Relaxed point defects in BaSm2WON4 (I4/mcm)

Each is one defect in a periodic cell, named by the atoms that it adds and removes. Nearby atoms may have rearranged, and its site needn't be the most stable one. Unless it was free, the lattice is the bulk crystal's, which may come from another functional.

N in place of one Ba atom (Ba7N33O8Sm16W8, charge -3), loosely relaxed in r2SCAN:
72
Lattice="-6.9635 -6.9635 0 6.9635 -6.9635 0 0 0 11.3962" pbc="T T T"
Sm 4.753 -8.222 0.015
O -0.017 -7.008 0.012
Sm -4.833 -5.762 0.002
Sm 2.271 -5.703 0.023
Sm 1.224 -2.224 0.01
Sm -1.172 -11.74 0.089
Sm 1.19 -9.204 0.062
Sm -2.19 -8.267 0.069
N 0.931 -11.253 1.215
N -4.277 -8.134 1.46
N -2.429 -6.062 1.589
N 4.428 -5.953 1.608
N 0.969 -4.501 1.637
N -1.043 -2.541 1.564
N -1.006 -9.542 1.683
N 2.468 -7.961 1.662
W -3.555 -7.004 2.74
Ba 3.433 -10.492 2.794
Ba -0.035 -6.992 2.838
W -0.025 -3.453 2.827
Ba 3.466 -3.497 2.824
W 3.504 -6.988 2.856
W 0.016 -10.588 2.98
N -4.857 -5.949 3.476
N 1.174 -12.047 3.651
N 2.47 -5.979 4.043
N -1.051 -4.463 4.015
N 0.773 -9.295 4.106
N 4.33 -8.075 4.141
N 1.003 -2.542 4.095
N -1.316 -11.142 4.187
N -2.682 -7.78 4.272
O -3.634 -3.71 5.622
Sm -1.166 -2.116 5.606
Sm -1.241 -9.195 5.654
Sm -4.718 -8.292 5.656
Sm 2.196 -8.171 5.659
O 0.006 -6.902 5.704
Sm -2.195 -5.705 5.707
Sm 4.775 -5.718 5.655
Sm 1.254 -4.715 5.69
O 6.834 -6.998 5.771
O 3.337 -3.446 5.751
Sm 1.248 -11.691 5.873
N -4.366 -6.179 7.122
N -1.028 -11.437 7.311
N 0.985 -9.429 7.316
N 4.445 -8.083 7.328
N 2.499 -6.009 7.291
N -0.988 -4.488 7.31
N 1.019 -2.5 7.347
N -2.337 -8.101 7.52
W 0.015 -10.478 8.536
W -3.445 -7.044 8.541
W 3.499 -7.014 8.531
Ba -3.461 -3.511 8.543
W 0.006 -3.498 8.541
Ba 0.006 -0.042 8.525
Ba 0.022 -6.985 8.584
Ba 3.5 -3.539 8.58
N 1.118 -11.573 9.525
N -4.478 -8.054 9.712
N -2.488 -5.981 9.743
N 4.542 -6.038 9.726
N -0.993 -2.476 9.736
N 2.505 -7.993 9.765
N 0.981 -4.514 9.773
N -0.905 -9.579 9.897
O -6.884 -7.01 11.292
Sm -1.273 -4.735 11.387
O 3.429 -3.608 11.366
O -3.36 -3.462 11.357

N in place of one Ba atom (Ba7N33O8Sm16W8, charge -2, atomic moments summing to 0.7 μB), loosely relaxed in r2SCAN:
72
Lattice="-6.9635 -6.9635 0 6.9635 -6.9635 0 0 0 11.3962" pbc="T T T"
Sm -2.207 -8.245 0.027
Sm 4.757 -8.217 0.017
O -0.038 -7.002 0.018
Sm 2.276 -5.701 0.028
Sm -1.205 -11.732 0.069
Sm 1.188 -9.18 0.054
N 0.929 -11.242 1.263
N -4.258 -8.178 1.487
N -2.462 -6.053 1.605
N 4.435 -5.955 1.6
N 0.968 -4.497 1.636
N -1.059 -2.555 1.568
N -1.031 -9.497 1.687
N 2.468 -7.95 1.658
W -3.574 -7.012 2.719
Ba 3.442 -10.452 2.802
Ba -0.033 -6.982 2.843
Ba 3.465 -3.508 2.828
W -0.02 -3.449 2.83
W -0.016 -10.542 2.922
W 3.508 -6.981 2.854
N -4.939 -5.999 3.489
N 1.12 -12.121 3.701
N 2.479 -5.972 4.045
N -1.041 -4.471 4.009
N 0.844 -9.34 4.051
N 4.329 -8.077 4.135
N 1.009 -2.537 4.103
N -1.286 -11.173 4.152
N -2.678 -7.772 4.25
O -3.635 -3.766 5.612
Sm -1.146 -2.078 5.597
Sm -1.238 -9.197 5.657
Sm -4.685 -8.305 5.669
Sm 2.198 -8.159 5.66
O 0.027 -6.933 5.689
Sm -2.19 -5.692 5.714
Sm 4.76 -5.702 5.662
Sm 1.25 -4.714 5.689
O 3.386 -3.451 5.74
O 6.826 -6.967 5.781
Sm 1.229 -11.706 5.926
N -4.382 -6.193 7.142
N -1.028 -11.425 7.32
N 0.984 -9.43 7.306
N 4.43 -8.086 7.318
N 2.501 -6.002 7.297
N -0.968 -4.511 7.318
N 1.034 -2.509 7.348
N -2.342 -8.103 7.499
W 0.012 -10.463 8.54
W -3.44 -7.052 8.543
W 3.499 -7.014 8.531
Ba -3.454 -3.511 8.541
W 0.01 -3.498 8.542
Ba 0.005 -0.046 8.531
Ba 0.026 -6.975 8.581
Ba 3.499 -3.543 8.579
N 1.112 -11.561 9.529
N -4.45 -8.062 9.736
N -2.481 -5.99 9.744
N 4.551 -6.044 9.724
N -0.996 -2.475 9.733
N 2.498 -7.985 9.768
N 0.982 -4.497 9.79
N -0.906 -9.564 9.902
O -6.863 -7.01 11.298
Sm -4.843 -5.729 11.383
Sm -1.267 -4.725 11.384
O 3.458 -3.618 11.362
O -3.379 -3.477 11.361
Sm 1.224 -2.23 11.393

N in place of one Sm atom (Ba8N33O8Sm15W8, charge -2, atomic moments summing to 1.3 μB), loosely relaxed in r2SCAN:
72
Lattice="-6.9635 -6.9635 0 6.9635 -6.9635 0 0 0 11.3962" pbc="T T T"
Sm -2.118 -8.208 0.006
N 1.521 -8.859 1.199
N 4.353 -6.083 1.53
N -0.929 -2.568 1.536
N 0.833 -11.673 1.624
N -2.595 -6.043 1.553
N -1.235 -9.638 1.67
N 2.367 -8.104 1.661
N -4.564 -8.114 1.776
N 1.062 -4.619 1.763
W -0.002 -10.475 2.767
W -3.535 -7.011 2.842
Ba -0.084 -7.001 2.803
Ba -3.485 -3.553 2.788
W 0.003 -3.542 2.841
Ba -0.028 -0.042 2.809
W 3.441 -7.022 2.873
Ba 3.48 -3.528 2.887
N 4.542 -8.027 3.938
N -1.101 -4.562 3.932
N -0.961 -11.473 4.035
N -4.514 -5.964 4.043
N 1 -9.48 4.075
N -2.468 -7.915 4.092
N 2.639 -5.989 4.191
N 0.91 -2.581 4.192
Sm 1.251 -11.653 5.647
O 0.088 -6.938 5.649
O -3.477 -10.346 5.688
Sm -1.256 -9.21 5.681
Sm -4.737 -8.223 5.68
Sm 2.181 -8.214 5.71
O 6.914 -7.005 5.665
Sm -2.25 -5.714 5.698
Sm 4.795 -5.743 5.675
Sm 1.248 -4.748 5.727
O -3.491 -3.495 5.664
Sm -1.27 -2.243 5.681
N -0.962 -11.385 7.207
N 4.415 -7.891 7.179
N -4.477 -5.98 7.249
N -0.914 -4.407 7.156
N -2.416 -7.915 7.315
N 1.009 -9.385 7.389
N 2.421 -5.844 7.428
N 1.071 -2.417 7.417
W -0.022 -10.451 8.542
Ba -3.481 -10.394 8.53
Ba -6.931 -6.947 8.5
W -3.441 -6.903 8.514
W 3.541 -6.861 8.524
W -0.012 -3.453 8.513
Ba 3.414 -10.349 8.578
Ba 0.071 -7.003 8.662
N -2.41 -5.792 9.54
N -1.081 -2.393 9.579
N 0.897 -11.59 9.675
N -1.153 -9.566 9.711
N 4.598 -5.852 9.687
N 2.627 -7.822 9.784
N 0.929 -4.387 9.841
N -4.364 -7.84 9.875
Sm -1.132 -11.59 11.345
Sm 4.783 -8.203 11.317
Sm 2.302 -5.612 11.331
Sm -4.667 -5.522 11.341
O -0.3 -6.813 11.384
Sm -1.234 -4.728 11.37
O -3.289 -3.677 11.376
O 3.363 -3.562 11.374
Sm 1.282 -2.166 11.375
O -0.086 -0.164 11.357

N in place of one Sm atom (Ba8N33O8Sm15W8, charge -4), loosely relaxed in r2SCAN:
72
Lattice="-6.9635 -6.9635 0 6.9635 -6.9635 0 0 0 11.3962" pbc="T T T"
N 4.285 -6.151 1.392
N -1.309 -9.727 1.549
N 0.749 -11.756 1.565
N -2.553 -6.026 1.556
N 0.971 -4.52 1.649
N -1.036 -2.51 1.645
N 1.384 -9.05 1.713
N -4.583 -8.057 1.73
N 2.264 -8.174 1.952
W 0.089 -10.358 2.601
W -3.52 -7 2.818
Ba -0.02 -6.955 2.85
Ba 6.905 -6.96 2.826
Ba -3.477 -3.499 2.844
W -0.015 -3.494 2.848
Ba 3.487 -3.536 2.826
W 3.415 -7.025 2.877
N -0.923 -11.372 3.995
N -2.469 -7.957 4.03
N -4.468 -5.954 4.049
N -1.056 -4.537 3.978
N 4.527 -7.897 4.098
N 2.535 -5.916 4.096
N 0.947 -2.543 4.166
N 0.934 -9.517 4.295
Sm 1.212 -11.626 5.607
Sm -1.186 -9.232 5.598
Sm 4.792 -5.658 5.583
O -3.484 -10.408 5.661
Sm -4.72 -8.205 5.673
Sm 2.223 -8.219 5.688
O -6.932 -6.967 5.662
O 0.021 -6.9 5.67
Sm -2.24 -5.718 5.704
Sm 1.253 -4.738 5.702
O -3.425 -3.46 5.669
Sm -1.263 -2.224 5.693
N -0.913 -11.35 7.161
N -0.934 -4.403 7.174
N 4.508 -7.979 7.304
N -2.453 -7.919 7.268
N -4.448 -5.933 7.286
N 2.469 -5.94 7.302
N 1.069 -2.409 7.397
N 1.071 -9.372 7.454
Ba -3.473 -10.412 8.494
W -0.004 -10.443 8.539
Ba -6.928 -6.946 8.494
W -3.431 -6.913 8.51
W 3.56 -6.886 8.507
W 0.007 -3.468 8.508
Ba 3.435 -10.37 8.598
Ba 0.075 -7.001 8.594
N 4.633 -5.808 9.547
N -2.363 -5.847 9.56
N 0.899 -11.592 9.682
N -1.159 -9.53 9.67
N 0.98 -4.486 9.713
N -1.012 -2.483 9.705
N 2.66 -7.79 9.846
N -4.377 -7.858 9.855
O 3.28 -3.599 11.329
O -0.125 -0.178 11.333
Sm -1.201 -11.661 11.35
Sm -2.041 -8.179 11.367
Sm 4.731 -8.215 11.36
O -0.212 -6.784 11.38
Sm 2.225 -5.714 11.35
Sm -4.695 -5.534 11.357
Sm -1.223 -4.701 11.369
O -3.304 -3.695 11.377
Sm 1.295 -2.191 11.359

N in place of one Sm atom (Ba8N33O8Sm15W8, charge -1, atomic moments summing to 0.7 μB), loosely relaxed in r2SCAN:
72
Lattice="-6.9635 -6.9635 0 6.9635 -6.9635 0 0 0 11.3962" pbc="T T T"
Sm -2.147 -8.226 0.016
N 1.55 -8.738 0.893
N 2.412 -8.185 1.476
N -2.618 -6.078 1.538
N -0.882 -2.591 1.51
N 0.875 -11.621 1.627
N 4.291 -6.094 1.604
N -1.208 -9.626 1.694
N -4.586 -8.151 1.823
N 1.101 -4.667 1.807
W 0.006 -10.475 2.8
Ba -0.115 -7.016 2.782
Ba -3.464 -3.609 2.775
W 0.022 -3.565 2.842
Ba -0.037 -0.051 2.818
W -3.548 -7.029 2.853
W 3.382 -7.045 2.898
Ba 3.49 -3.537 2.919
N 1.087 -9.399 3.937
N 4.479 -8.115 3.868
N -1.109 -4.579 3.906
N -4.532 -5.973 4.04
N -0.914 -11.458 4.094
N -2.472 -7.914 4.112
N 0.897 -2.606 4.22
N 2.682 -6.009 4.254
Sm 1.285 -11.655 5.664
O 3.452 -10.472 5.665
O -3.464 -10.341 5.707
Sm -1.274 -9.197 5.712
Sm -4.742 -8.233 5.685
Sm 2.178 -8.214 5.729
O 6.87 -7.034 5.655
O 0.09 -6.932 5.65
Sm -2.24 -5.719 5.699
Sm 4.803 -5.731 5.707
Sm 1.239 -4.751 5.748
Sm -1.277 -2.245 5.677
N 4.38 -7.867 7.146
N -0.91 -4.388 7.142
N -4.486 -5.999 7.239
N -0.992 -11.41 7.26
N 0.977 -9.401 7.347
N -2.41 -7.92 7.34
N 1.081 -2.409 7.442
N 2.4 -5.817 7.488
W -0.025 -10.456 8.549
Ba -3.478 -10.38 8.54
Ba -6.934 -6.94 8.5
W -3.444 -6.895 8.52
W 3.538 -6.853 8.535
W -0.019 -3.439 8.514
Ba 3.413 -10.342 8.565
Ba 0.067 -7.003 8.684
N -2.416 -5.767 9.528
N -1.097 -2.356 9.542
N 0.9 -11.59 9.679
N -1.145 -9.581 9.731
N 2.62 -7.842 9.759
N 4.575 -5.868 9.762
N -4.363 -7.813 9.896
N 0.901 -4.35 9.882
Sm -1.087 -11.578 11.34
Sm 4.804 -8.213 11.3
Sm -4.64 -5.514 11.332
Sm 2.332 -5.522 11.298
O -0.315 -6.838 11.388
Sm -1.231 -4.747 11.37
O -3.273 -3.668 11.379
O 3.378 -3.519 11.387
Sm 1.269 -2.136 11.386
O -0.09 -0.139 11.386

N in place of one Sm atom (Ba8N33O8Sm15W8, charge -3, atomic moments summing to 0.7 μB), loosely relaxed in r2SCAN:
72
Lattice="-6.9635 -6.9635 0 6.9635 -6.9635 0 0 0 11.3962" pbc="T T T"
N 4.305 -6.13 1.448
N 0.759 -11.73 1.579
N -1.282 -9.714 1.564
N -2.548 -6.019 1.563
N 0.975 -4.524 1.644
N -1.033 -2.509 1.639
N 1.412 -9.026 1.741
N -4.574 -8.047 1.719
N 2.288 -8.151 1.879
W 0.042 -10.406 2.662
W -3.519 -6.998 2.819
Ba 6.921 -6.975 2.825
Ba -0.037 -6.947 2.835
Ba -3.466 -3.514 2.832
W -0.013 -3.496 2.842
Ba 3.473 -3.521 2.823
W 3.436 -7.004 2.864
N -0.957 -11.407 3.976
N -2.476 -7.963 4.032
N -4.473 -5.958 4.049
N -1.053 -4.534 3.981
N 4.526 -7.893 4.09
N 2.538 -5.921 4.092
N 0.949 -2.542 4.153
N 0.933 -9.515 4.252
Sm 1.223 -11.65 5.622
Sm -1.211 -9.223 5.615
Sm 4.766 -5.68 5.611
O -3.476 -10.412 5.662
Sm -4.725 -8.207 5.667
Sm 2.213 -8.228 5.707
O -6.932 -6.96 5.662
O 0.022 -6.92 5.67
Sm -2.237 -5.714 5.702
Sm 1.252 -4.742 5.7
O -3.445 -3.454 5.668
Sm -1.261 -2.226 5.69
N -0.914 -11.353 7.155
N -0.945 -4.41 7.185
N 4.51 -7.968 7.301
N -2.454 -7.922 7.268
N -4.451 -5.932 7.284
N 2.475 -5.94 7.303
N 1.06 -2.421 7.382
N 1.072 -9.369 7.455
Ba -3.473 -10.412 8.495
W -0.005 -10.444 8.535
Ba -6.928 -6.948 8.492
W -3.436 -6.916 8.508
W 3.557 -6.889 8.516
W 0.003 -3.47 8.505
Ba 3.44 -10.372 8.6
Ba 0.073 -6.999 8.597
N -2.378 -5.861 9.578
N 4.62 -5.821 9.59
N 0.888 -11.591 9.688
N -1.158 -9.543 9.677
N 0.982 -4.486 9.71
N -1.01 -2.479 9.704
N -4.384 -7.864 9.843
N 2.65 -7.804 9.837
Sm -1.164 -11.626 11.324
Sm 4.759 -8.214 11.338
Sm 2.228 -5.683 11.327
O 3.287 -3.585 11.337
O -0.115 -0.17 11.34
Sm -2.056 -8.17 11.362
O -0.213 -6.789 11.383
Sm -4.682 -5.543 11.353
Sm -1.224 -4.705 11.367
O -3.306 -3.693 11.38
Sm 1.296 -2.185 11.359

N in place of one W atom (Ba8N33O8Sm16W7, charge +1), loosely relaxed in r2SCAN:
72
Lattice="-6.9635 -6.9635 0 6.9635 -6.9635 0 0 0 11.3962" pbc="T T T"
O -0.009 -13.913 0.019
O 3.42 -10.497 0.043
O -3.458 -10.449 0.015
Sm 4.749 -8.217 0.019
O -0.034 -7.036 0.042
Sm 2.215 -5.688 0.014
Sm -1.28 -4.738 0.018
Sm 1.233 -2.227 0.019
N 0.755 -11.282 1.439
N -0.86 -9.683 1.462
N -4.481 -7.964 1.599
N 0.985 -4.496 1.637
N -2.466 -5.955 1.654
N 4.468 -5.966 1.651
N -1.034 -2.484 1.652
N 2.405 -8.026 1.765
N -0.097 -10.533 2.038
W -3.495 -6.963 2.829
Ba -0.007 -13.843 2.865
Ba 3.401 -10.458 2.874
Ba -3.411 -10.439 2.866
Ba -0.031 -7.036 2.873
W 3.461 -6.97 2.883
W -0.008 -3.478 2.855
N -0.191 -10.635 4.035
N -4.515 -5.949 4.005
N -2.506 -7.96 4.053
N 4.476 -7.936 4.108
N 2.48 -5.94 4.079
N -1.003 -4.48 4.079
N 1.006 -2.468 4.052
N 0.677 -9.758 4.485
O 6.909 -6.928 5.643
O 3.514 -3.537 5.644
Sm 1.286 -11.748 5.708
Sm -1.324 -9.17 5.704
Sm 2.088 -8.317 5.659
Sm -4.753 -8.211 5.691
O -0.009 -6.89 5.72
Sm -2.216 -5.699 5.72
Sm 1.239 -4.739 5.7
O -3.42 -3.503 5.719
Sm -1.274 -2.247 5.688
Sm 4.635 -5.813 5.816
N -0.959 -11.394 7.187
N 4.523 -7.923 7.338
N -4.484 -6.019 7.33
N 2.532 -5.947 7.312
N 0.984 -2.495 7.306
N 1.057 -9.377 7.441
N -2.499 -7.986 7.375
N -1.018 -4.492 7.382
W -0.006 -10.447 8.516
Ba 3.471 -3.487 8.531
Ba 0 -0.003 8.524
W -3.496 -6.983 8.57
Ba -0.015 -6.959 8.567
W 3.475 -6.975 8.554
Ba -3.482 -3.496 8.558
W -0.004 -3.479 8.561
N 0.979 -11.484 9.711
N -1.029 -9.476 9.74
N 4.503 -5.945 9.698
N -4.507 -7.985 9.782
N -2.512 -5.991 9.826
N 1 -4.485 9.779
N -1.006 -2.48 9.791
N 2.519 -7.94 9.851
Sm -1.285 -11.711 11.312
Sm 1.25 -9.17 11.377
Sm -2.24 -8.242 11.372
Sm -4.76 -5.706 11.353

N in place of one W atom (Ba8N33O8Sm16W7, charge +3), loosely relaxed in r2SCAN:
72
Lattice="-6.9635 -6.9635 0 6.9635 -6.9635 0 0 0 11.3962" pbc="T T T"
O 3.434 -10.487 0.027
Sm 4.741 -8.229 0.026
O -0.036 -7.032 0.035
O 6.946 -6.962 0.023
Sm 2.205 -5.691 0.026
Sm -1.282 -4.737 0.021
O 3.486 -3.494 0.026
Sm 1.224 -2.234 0.017
N 0.785 -11.268 1.408
N -0.856 -9.658 1.481
N -4.488 -7.962 1.608
N 2.421 -8.009 1.746
N -2.481 -5.959 1.664
N 4.48 -5.946 1.686
N 0.978 -4.507 1.662
N -1.036 -2.501 1.652
N -0.022 -10.469 1.962
Ba -0.01 -13.909 2.841
Ba -3.484 -10.44 2.848
W -3.504 -6.968 2.848
Ba 3.436 -10.462 2.852
Ba -0.031 -6.999 2.857
W 3.465 -6.967 2.895
W -0.025 -3.493 2.866
N 0.054 -10.493 3.838
N -4.538 -5.954 4.029
N -2.515 -7.984 4.072
N 4.49 -7.935 4.115
N 2.484 -5.948 4.109
N -1.021 -4.485 4.105
N 0.984 -2.481 4.07
N 0.773 -9.666 4.286
O -0.048 -13.828 5.648
O -3.399 -10.494 5.647
O 3.35 -10.405 5.665
Sm -4.766 -8.225 5.677
O 0.001 -7.079 5.669
Sm -2.231 -5.734 5.71
Sm 1.228 -4.736 5.704
Sm -1.277 -2.26 5.685
Sm 1.285 -11.8 5.844
Sm -1.375 -9.169 5.836
Sm 2.214 -8.21 5.799
Sm 4.637 -5.816 5.828
N -0.955 -11.385 7.164
N 4.464 -7.95 7.312
N -4.461 -6.013 7.327
N 2.486 -5.983 7.314
N -1.033 -4.507 7.343
N 0.974 -2.509 7.3
N -2.482 -7.984 7.387
N 1.038 -9.387 7.458
W -0.018 -10.458 8.535
Ba -0.009 -0.032 8.548
W -3.494 -6.986 8.584
Ba -0.014 -6.961 8.591
W 3.476 -6.967 8.564
Ba -3.49 -3.496 8.579
W -0.023 -3.495 8.552
Ba 3.444 -3.493 8.561
N 0.98 -11.501 9.708
N 4.521 -5.926 9.672
N -1.033 -9.486 9.767
N -4.508 -7.984 9.78
N -2.523 -6 9.833
N 0.98 -4.484 9.779
N -1.02 -2.483 9.766
N 2.53 -7.923 9.857
Sm -1.303 -11.729 11.315
Sm 1.268 -9.146 11.349
Sm -4.746 -5.725 11.348
Sm -2.252 -8.23 11.372

N in place of one W atom (Ba8N33O8Sm16W7, charge -1), loosely relaxed in r2SCAN:
72
Lattice="-6.9635 -6.9635 0 6.9635 -6.9635 0 0 0 11.3962" pbc="T T T"
Sm -2.181 -8.285 0.037
Sm 4.767 -8.208 0.027
Sm -4.794 -5.651 0.026
Sm 2.232 -5.673 0.017
O 3.402 -10.517 0.059
Sm 1.237 -9.204 0.09
O -0.076 -7.029 0.06
Sm -1.284 -4.763 0.062
N 0.756 -11.321 1.493
N -0.865 -9.69 1.491
N -4.394 -7.861 1.458
N 4.402 -6.033 1.531
N -1.064 -2.546 1.639
N 0.952 -4.559 1.664
N 2.383 -8.051 1.814
N -2.384 -5.853 1.827
N -0.285 -10.731 2.214
Ba -0.001 -13.857 2.81
Ba -3.413 -10.442 2.811
W -3.472 -6.949 2.831
Ba 3.336 -10.434 2.944
Ba -0.001 -7.103 2.94
W 3.465 -6.976 2.866
W 0.001 -3.482 2.859
N -0.661 -11.105 3.371
N 1.083 -2.397 3.91
N -2.525 -8.017 4.022
N -4.528 -6.006 4.04
N 4.514 -7.923 4.074
N 2.523 -5.933 4.088
N -0.918 -4.399 4.219
N 0.887 -9.56 4.699
Sm 1.238 -11.631 5.62
Sm -1.18 -9.195 5.611
Sm -4.712 -8.213 5.634
O 6.871 -6.889 5.621
O 3.527 -3.548 5.626
Sm 2.208 -8.23 5.731
Sm 1.245 -4.742 5.702
Sm -1.267 -2.234 5.69
O -0.008 -6.82 5.754
Sm 4.659 -5.788 5.786
Sm -2.213 -5.687 5.777
O -3.339 -3.487 5.755
N -0.888 -11.315 7.072
N 0.91 -2.557 7.166
N -2.462 -7.923 7.328
N 4.505 -7.92 7.347
N -4.45 -5.933 7.339
N 2.51 -5.929 7.364
N -1.088 -4.557 7.529
N 1.114 -9.317 7.627
Ba 0.013 -13.91 8.467
Ba -3.476 -10.431 8.473
W -0.006 -10.438 8.531
Ba 3.471 -10.452 8.617
W -3.507 -6.983 8.557
Ba -0.014 -6.963 8.621
W 3.499 -6.939 8.582
W -0.01 -3.478 8.557
N -4.601 -8.076 9.589
N 4.587 -5.86 9.598
N 0.926 -11.518 9.737
N -1.089 -9.499 9.73
N 1.005 -4.452 9.788
N -1.001 -2.455 9.764
N 2.595 -7.848 9.974
N -2.598 -6.073 9.951
Sm -1.245 -11.688 11.326
O 3.435 -3.506 11.393
Sm 1.255 -2.206 11.364
O -0.038 -0.055 11.391

N in place of one W atom (Ba8N33O8Sm16W7, charge -3), loosely relaxed in r2SCAN:
72
Lattice="-6.9635 -6.9635 0 6.9635 -6.9635 0 0 0 11.3962" pbc="T T T"
O -3.457 -10.455 0.019
Sm 4.729 -8.212 0.024
O -6.934 -6.952 0.027
O -0.043 -7.009 0.028
Sm 2.235 -5.686 0.023
Sm -1.279 -4.731 0.031
O -3.488 -3.527 0.026
Sm 1.236 -2.206 0.016
N 0.797 -11.216 1.303
N -0.814 -9.639 1.363
N 4.423 -6.016 1.535
N -4.448 -7.988 1.587
N -2.461 -5.965 1.647
N -1.01 -2.523 1.593
N 2.411 -8.017 1.727
N 1.004 -4.532 1.663
N 0.021 -10.417 2.022
W -3.496 -6.972 2.821
W -0.002 -3.492 2.849
Ba -0.061 -13.753 2.878
Ba -3.312 -10.494 2.897
Ba 3.301 -10.426 2.92
Ba 0.007 -7.125 2.929
W 3.462 -6.977 2.855
N -2.503 -7.972 4.047
N 4.472 -7.992 4.037
N -4.55 -5.948 3.962
N 1.002 -2.47 4.033
N 2.469 -5.978 4.073
N -1.002 -4.49 4.059
N -1.103 -11.554 4.332
N 0.952 -9.498 4.612
Sm 1.07 -11.622 5.519
Sm -1.167 -9.359 5.531
Sm -4.746 -8.226 5.686
Sm 2.216 -8.185 5.716
O 0.002 -6.773 5.734
Sm -2.222 -5.701 5.722
Sm 4.706 -5.722 5.711
Sm 1.239 -4.724 5.715
O -3.278 -3.517 5.722
O 3.311 -3.475 5.72
Sm -1.26 -2.236 5.691
O -0.006 -0.16 5.716
N -0.955 -11.375 7.277
N -2.468 -7.971 7.343
N -4.476 -5.986 7.291
N 4.469 -7.989 7.375
N 2.431 -5.934 7.431
N -1.002 -4.486 7.396
N 0.996 -2.486 7.353
N 1.098 -9.315 7.542
Ba 0.006 -13.898 8.49
Ba -3.463 -10.436 8.512
W 0.022 -10.414 8.543
W -3.49 -6.97 8.528
Ba -3.49 -3.493 8.523
Ba -0.019 -6.954 8.551
W 3.49 -6.948 8.568
W -0.002 -3.465 8.58
N 1.015 -11.47 9.719
N 4.56 -5.91 9.671
N -1.02 -9.447 9.761
N -4.502 -7.983 9.752
N -2.512 -5.968 9.795
N 0.985 -4.437 9.848
N -1.011 -2.434 9.769
N 2.577 -7.884 9.925
Sm -1.256 -11.683 11.324
Sm 1.227 -9.162 11.342
Sm -2.222 -8.236 11.393
Sm -4.753 -5.675 11.358

N in place of one W atom (Ba8N33O8Sm16W7, charge +2, atomic moments summing to 0.6 μB), loosely relaxed in r2SCAN:
72
Lattice="-6.9635 -6.9635 0 6.9635 -6.9635 0 0 0 11.3962" pbc="T T T"
O 3.418 -10.5 0.038
Sm 4.75 -8.219 0.028
O -0.044 -7.033 0.039
O 6.94 -6.96 0.018
Sm 2.211 -5.691 0.02
Sm -1.281 -4.744 0.025
O 3.492 -3.495 0.017
Sm 1.232 -2.234 0.017
N 0.77 -11.281 1.437
N -0.846 -9.668 1.453
N -4.481 -7.951 1.593
N 0.977 -4.501 1.643
N 4.478 -5.955 1.668
N -2.47 -5.945 1.676
N -1.04 -2.491 1.66
N 2.421 -8.013 1.753
N -0.066 -10.507 2.005
Ba -0.002 -13.879 2.849
Ba -3.446 -10.434 2.85
W -3.498 -6.965 2.841
Ba 3.407 -10.456 2.874
Ba -0.025 -7.031 2.871
W 3.467 -6.965 2.889
W -0.016 -3.487 2.86
N -0.102 -10.544 3.924
N -4.521 -5.959 4.032
N 1.002 -2.473 4.05
N -2.506 -7.976 4.059
N 4.485 -7.925 4.122
N 2.489 -5.933 4.089
N -1.003 -4.481 4.104
N 0.72 -9.719 4.376
O -0.04 -13.836 5.644
O -3.394 -10.497 5.644
O 3.465 -10.439 5.7
Sm 2.165 -8.254 5.742
Sm -4.762 -8.218 5.677
O 0.016 -6.973 5.699
Sm -2.231 -5.714 5.72
Sm 1.218 -4.749 5.701
Sm -1.282 -2.266 5.689
Sm 1.278 -11.772 5.776
Sm -1.347 -9.177 5.765
Sm 4.635 -5.81 5.824
N -0.947 -11.385 7.168
N 4.485 -7.951 7.327
N -4.479 -5.999 7.338
N 2.504 -5.982 7.3
N 0.97 -2.507 7.29
N -2.495 -7.97 7.361
N -1.033 -4.506 7.374
N 1.056 -9.381 7.455
W -0.011 -10.451 8.527
Ba 3.454 -3.491 8.535
Ba -0.008 -0.019 8.534
W -3.498 -6.983 8.573
Ba -0.019 -6.96 8.582
W 3.473 -6.975 8.559
Ba -3.486 -3.499 8.578
W -0.013 -3.489 8.556
N 0.966 -11.49 9.724
N -1.046 -9.478 9.737
N 4.512 -5.932 9.675
N -4.516 -7.994 9.762
N -2.527 -6.006 9.841
N 0.998 -4.487 9.77
N -1.008 -2.486 9.785
N 2.524 -7.929 9.858
Sm -1.286 -11.719 11.308
Sm 1.265 -9.166 11.373
Sm -2.241 -8.235 11.373
Sm -4.753 -5.714 11.359

N in place of one W atom (Ba8N33O8Sm16W7, charge -2, atomic moments summing to 0.8 μB), loosely relaxed in r2SCAN:
72
Lattice="-6.9635 -6.9635 0 6.9635 -6.9635 0 0 0 11.3962" pbc="T T T"
O -3.466 -10.451 0.019
Sm 4.739 -8.216 0.016
O -6.947 -6.959 0.022
O -0.049 -7.007 0.032
Sm 2.235 -5.682 0.013
Sm -1.276 -4.735 0.033
O -3.502 -3.517 0.028
Sm 1.239 -2.215 0.014
N 0.783 -11.241 1.305
N -0.821 -9.656 1.348
N -4.459 -7.964 1.589
N 4.441 -5.994 1.569
N -1.003 -2.518 1.593
N 2.413 -8.012 1.724
N -2.463 -5.946 1.666
N 1.011 -4.53 1.668
N -0.012 -10.457 2.003
W -3.492 -6.966 2.833
W 0 -3.49 2.849
Ba -0.03 -13.778 2.861
Ba -3.338 -10.465 2.879
Ba 3.316 -10.433 2.906
Ba 0 -7.114 2.914
W 3.468 -6.975 2.851
N -2.499 -7.976 4.048
N 4.502 -7.97 4.03
N -4.538 -5.954 3.996
N 1.011 -2.461 4.024
N 2.499 -5.961 4.078
N -0.997 -4.479 4.075
N -0.977 -11.418 4.419
N 0.894 -9.556 4.548
Sm 1.135 -11.642 5.615
Sm -1.192 -9.305 5.614
Sm -4.744 -8.222 5.685
Sm 2.183 -8.222 5.705
O 0.014 -6.825 5.721
Sm -2.223 -5.698 5.724
Sm 4.74 -5.705 5.69
Sm 1.248 -4.73 5.709
O -3.332 -3.498 5.714
O 3.35 -3.481 5.714
Sm -1.263 -2.233 5.687
O -0.014 -0.115 5.709
N -0.982 -11.405 7.324
N 4.464 -7.972 7.339
N -4.469 -5.98 7.307
N 0.985 -2.491 7.332
N -2.472 -7.963 7.351
N 2.441 -5.943 7.391
N -1.014 -4.496 7.392
N 1.075 -9.346 7.491
Ba 0.002 -13.908 8.499
Ba 3.473 -10.453 8.532
Ba -3.473 -10.438 8.514
W 0.012 -10.424 8.549
W -3.49 -6.969 8.543
Ba -0.016 -6.957 8.554
W 3.481 -6.954 8.551
W -0.007 -3.471 8.569
N 1.007 -11.474 9.724
N 4.533 -5.926 9.678
N -1.024 -9.447 9.757
N -4.508 -7.983 9.753
N -2.514 -5.974 9.813
N 0.985 -4.443 9.832
N -1.018 -2.441 9.757
N 2.55 -7.9 9.886
Sm -1.258 -11.685 11.306
Sm 1.24 -9.17 11.354
Sm -2.215 -8.234 11.389
Sm -4.754 -5.688 11.359
